Relaxed surfaces of OsMoRe16As42 (Cm)

Miller indices refer to the conventional cell with roughly a = 21.5 Å, b = 12.4 Å, c = 7.6 Å, beta = 89.2°. A slab's termination, or an adsorbate's site, needn't be the most stable one. Unless it was free, the lattice is the bulk crystal's, which may come from another functional.

A (201) slab (84 As, 2 Mo, 2 Os and 32 Re atoms), relaxed in r2SCAN+rVV10 with the first 54 atoms held:
120
Lattice="12.4265 0 0 6.2132 13.0791 0 0 0 26.6195" pbc="T T F"
Mo 6.213 3.01 11.438
As 4.173 1.448 11.461
As 8.254 1.448 11.461
Re 12.426 1.36 11.469
As 2.066 2.894 11.473
As 10.36 2.894 11.473
As 10.349 5.764 11.483
As 14.504 5.764 11.483
As 4.183 7.226 11.538
As 8.243 7.226 11.538
Re 12.426 7.291 11.499
As 8.289 10.116 11.497
Re 12.426 10.081 11.48
As 16.564 10.116 11.497
Re 6.213 11.635 11.493
As 10.36 11.592 11.469
As 14.493 11.592 11.469
Os 6.213 5.834 11.869
As 10.878 8.691 13.048
As 13.975 8.691 13.048
As 7.755 13.051 13.024
As 17.098 13.051 13.024
As 4.645 4.312 13.099
As 7.781 4.312 13.099
As 6.213 1.43 13.521
As 12.426 11.645 13.526
Re 10.261 13.029 13.534
Re 14.592 13.029 13.534
As 12.426 2.88 13.55
Re 2.097 4.339 13.616
Re 10.329 4.339 13.616
As 12.426 5.788 13.554
Re 8.329 8.706 13.636
Re 16.524 8.706 13.636
As 6.213 10.136 13.556
As 6.213 7.276 13.73
As 3.112 2.159 14.585
As 9.314 2.159 14.585
As 3.099 6.513 14.613
As 9.328 6.513 14.613
As 9.331 10.896 14.602
As 15.522 10.896 14.602
Re 4.062 4.344 15.624
Re 8.365 4.344 15.624
Re 10.323 8.716 15.598
Re 14.53 8.716 15.598
As 12.426 10.19 15.637
As 6.213 11.613 15.631
Re 8.299 13.057 15.557
Re 16.554 13.057 15.557
As 12.426 1.444 15.653
As 6.213 2.79 15.743
As 6.213 5.731 15.704
As 12.426 7.275 15.651
As 6.213 3.091 7.25
As 6.213 5.856 7.155
As 12.426 7.323 7.236
As 12.426 1.333 7.266
As 12.426 10.066 7.252
As 6.213 11.693 7.275
Re 10.439 8.708 7.726
Re 14.414 8.708 7.726
Re 8.203 13.059 7.699
Re 16.65 13.059 7.699
Re 4.236 4.378 7.789
Re 8.191 4.378 7.789
As 3.13 6.563 8.132
As 9.297 6.563 8.132
As 3.12 2.153 8.188
As 9.306 2.153 8.188
As 9.32 10.88 8.214
As 15.533 10.88 8.214
As 6.213 1.381 9.243
As 12.426 2.953 9.314
As 12.426 5.747 9.31
As 6.213 7.275 9.311
As 6.213 10.067 9.329
As 12.426 11.663 9.32
Re 2.187 4.346 9.429
Re 10.24 4.346 9.429
Re 8.408 8.693 9.444
Re 16.445 8.693 9.444
Re 10.238 13.055 9.422
Re 14.615 13.055 9.422
As 10.896 8.674 10.049
As 13.957 8.674 10.049
As 7.741 13.044 10.032
As 17.112 13.044 10.032
As 4.692 4.391 10.075
As 7.734 4.391 10.075
As 10.87 4.34 16.181
As 13.983 4.34 16.181
As 4.642 8.702 16.193
As 7.784 8.702 16.193
As 10.82 13.002 16.158
As 14.033 13.002 16.158
Os 6.213 1.328 17.557
Re 12.426 2.915 17.592
Re 12.426 5.765 17.586
Re 6.213 7.282 17.61
Re 6.213 10.129 17.584
Mo 12.426 11.627 17.659
As 1.973 1.356 17.782
As 10.454 1.356 17.782
As 4.229 5.752 17.848
As 8.198 5.752 17.848
As 10.46 7.312 17.802
As 14.393 7.312 17.802
As 10.417 10.077 17.823
As 14.436 10.077 17.823
As 8.175 11.669 17.796
As 16.678 11.669 17.796
As 4.258 2.92 17.856
As 8.169 2.92 17.856
As 11.222 4.342 19.333
As 13.631 4.342 19.333
As 5.001 8.725 19.325
As 7.425 8.725 19.325
As 5.024 0.022 19.402
As 7.402 0.022 19.402

A (001) slab (84 As, 2 Mo, 2 Os and 32 Re atoms), relaxed in r2SCAN+rVV10 with the first 42 atoms held:
120
Lattice="12.4134 0 0 6.1936 10.7579 0 0 0 29.8816" pbc="T T F"
As 12.339 7.134 12.309
As 18.545 10.722 12.374
Re 12.389 2.395 13.145
Re 8.257 9.542 13.145
As 4.084 2.361 13.209
Re 16.427 9.498 13.182
As 8.166 2.376 13.252
As 6.134 5.891 13.252
As 10.794 4.416 13.52
As 9.213 7.151 13.52
As 13.876 4.447 13.62
As 15.437 7.137 13.632
As 10.777 9.806 13.62
As 13.887 9.817 13.632
As 2.001 1.157 14.043
Re 6.112 1.09 14.103
As 10.279 1.165 14.054
Re 3.994 4.753 14.103
As 6.139 8.327 14.054
Os 7.966 4.606 14.329
As 12.306 7.115 14.873
As 6.014 3.477 15.008
Mo 10.174 5.883 15.614
As 12.314 2.329 15.711
Re 14.418 5.906 15.696
As 8.162 9.509 15.711
Re 12.312 9.548 15.696
As 16.456 9.514 15.728
As 4.554 0.824 16.173
As 7.668 0.836 16.17
As 2.987 3.535 16.173
As 9.207 3.512 16.212
As 4.55 6.228 16.17
As 7.637 6.227 16.212
As 12.286 4.746 16.538
As 10.243 8.279 16.538
Re 10.204 1.145 16.619
Re 2.019 1.167 16.597
Re 6.083 8.272 16.619
As 14.355 8.299 16.574
As 18.509 10.701 17.411
As 6.113 3.534 17.513
As 12.388 7.162 7.611
As 12.333 2.115 7.914
As 7.986 9.633 7.914
As 16.668 9.637 7.914
Mo 10.048 5.809 8.23
Re 14.58 5.849 8.329
Re 12.344 9.717 8.329
As 4.438 0.784 8.607
As 7.865 0.782 8.604
As 9.348 3.431 8.644
As 2.893 3.455 8.607
As 4.602 6.426 8.604
As 7.637 6.389 8.644
As 12.343 4.6 8.842
As 10.146 8.402 8.842
As 14.537 8.405 8.887
Re 1.981 1.145 9.121
Re 10.302 1.127 9.153
Re 6.116 8.366 9.153
As 6.156 3.559 9.722
As 18.549 10.724 9.872
As 10.312 5.962 10.647
Re 4.002 2.314 10.685
Re 8.288 2.303 10.721
As 14.425 5.942 10.702
Re 6.131 6.033 10.721
As 12.347 9.536 10.702
As 10.815 2.649 11.099
As 13.903 2.663 11.08
As 16.982 8.033 11.12
As 7.692 8.051 11.099
As 9.244 10.72 11.08
As 15.435 10.709 11.12
As 6.142 1.195 11.512
As 4.1 4.727 11.512
Re 12.37 4.694 11.514
Re 10.239 8.378 11.514
As 8.164 4.72 11.575
Re 14.448 8.354 11.556
Re 3.989 2.306 18.246
Re 8.22 2.294 18.254
As 10.275 5.941 18.263
As 14.325 5.942 18.28
Re 6.089 5.979 18.254
As 12.297 9.449 18.28
As 10.743 2.626 18.694
As 13.869 2.621 18.674
As 7.636 8 18.694
As 16.964 8.008 18.69
As 9.192 10.712 18.674
As 15.405 10.706 18.69
As 6.106 1.119 19.082
Re 12.305 4.621 19.077
As 4.016 4.733 19.082
As 8.171 4.724 19.067
Re 10.144 8.358 19.077
Re 14.45 8.354 19.094
As 18.503 10.698 19.908
As 12.277 7.098 20.086
Re 12.314 2.296 20.649
Re 8.134 9.526 20.649
Re 16.47 9.522 20.656
As 3.95 2.284 20.902
As 8.295 2.277 20.918
As 6.112 6.053 20.918
As 13.847 4.265 21.15
As 10.605 9.872 21.15
As 10.834 4.31 21.249
As 9.141 7.238 21.249
As 15.538 7.221 21.18
As 14.01 9.863 21.18
Os 8.255 4.773 21.387
Re 6.11 0.946 21.458
Re 3.868 4.823 21.458
As 1.766 1.021 21.841
As 10.451 1.031 21.872
As 6.108 8.542 21.872
As 6.089 3.52 22.213
